Relaxed structures: In0.5625Al0.0625Ga0.375As/In0.625Al0.375P on InP(001)

Each layer is strained to the substrate's lattice, and an alloy is one quasirandom cell.

A superlattice of the two layers (Al9As24Ga7In32P24), relaxed in r2SCAN:
96
Lattice="8.3226 0 0 0 8.3226 0 0 0 34.3371" pbc="T T T"
In 4.171 0.015 0.844
In 8.31 0.022 0.787
Al 4.171 4.143 0.779
In 8.312 4.15 0.78
As 6.146 4.075 2.245
As 2.18 4.159 2.181
As 6.257 0.093 2.411
As 2.062 8.316 2.351
In 2.091 2.139 3.808
Ga 6.232 2.146 3.763
In 2.092 6.174 3.816
In 6.231 6.186 3.798
As 4.279 2.179 5.244
As 8.206 2.19 5.227
As 4.167 6.14 5.376
As 8.317 6.134 5.356
In 4.202 0.038 6.738
In 8.278 0.038 6.741
Ga 4.202 4.119 6.741
Ga 8.282 4.121 6.735
As 2.079 4.053 8.039
As 2.089 0.104 8.233
As 6.244 4.154 8.155
As 6.229 8.317 8.348
Ga 2.093 2.136 9.567
Ga 6.232 2.127 9.583
In 2.099 6.186 9.587
Ga 6.231 6.185 9.597
As 0.001 2.106 10.884
As 4.162 2.202 10.945
As 8.217 6.231 11.001
As 4.275 6.127 11.067
In 4.198 0.043 12.438
In 8.271 0.049 12.491
Al 4.202 4.123 12.475
In 8.281 4.126 12.509
As 2.19 4.158 13.855
As 6.13 4.045 13.997
As 2.096 8.321 13.955
As 6.208 0.119 14.096
In 2.121 2.112 15.463
Ga 6.193 2.116 15.514
In 2.128 6.206 15.459
In 6.197 6.214 15.476
As 8.236 2.1 16.87
As 4.239 2.178 17.005
As 0.008 6.23 16.952
As 4.154 6.146 17.086
In 4.166 0.021 18.491
In 8.316 0.025 18.458
Al 4.168 4.144 18.477
In 8.316 4.14 18.482
P 2.195 4.137 19.816
P 6.127 4.157 19.814
P 2.072 0.018 19.932
P 6.25 0.003 19.929
In 6.205 2.116 21.325
In 2.12 6.205 21.326
In 6.206 6.206 21.315
In 2.121 2.113 21.368
P 8.303 2.193 22.747
P 8.31 6.127 22.731
P 4.179 6.242 22.849
P 4.186 2.08 22.867
Al 4.196 4.164 24.069
Al 8.286 4.164 24.056
Al 4.197 8.319 24.08
In 8.275 8.318 24.067
P 2.078 4.162 25.195
P 2.187 -0.001 25.314
P 6.242 4.164 25.377
P 6.123 8.321 25.494
In 2.117 2.119 26.692
Al 6.211 2.115 26.695
In 2.117 6.204 26.693
Al 6.212 6.209 26.694
P 8.222 2.074 27.972
P 8.221 6.25 27.968
P 4.269 2.2 28.083
P 4.271 6.122 28.078
Al 4.202 4.164 29.436
In 8.286 4.165 29.414
In 4.199 8.319 29.404
In 8.284 8.32 29.445
P 2.183 4.172 30.723
P 6.141 4.164 30.803
P 2.102 8.313 30.834
P 6.219 8.32 30.915
In 2.126 2.114 32.235
In 6.203 2.115 32.296
In 2.128 6.208 32.277
In 6.205 6.208 32.304
P 0.017 2.09 33.65
P 0.004 6.239 33.687
P 4.148 2.172 33.79
P 4.169 6.15 33.826
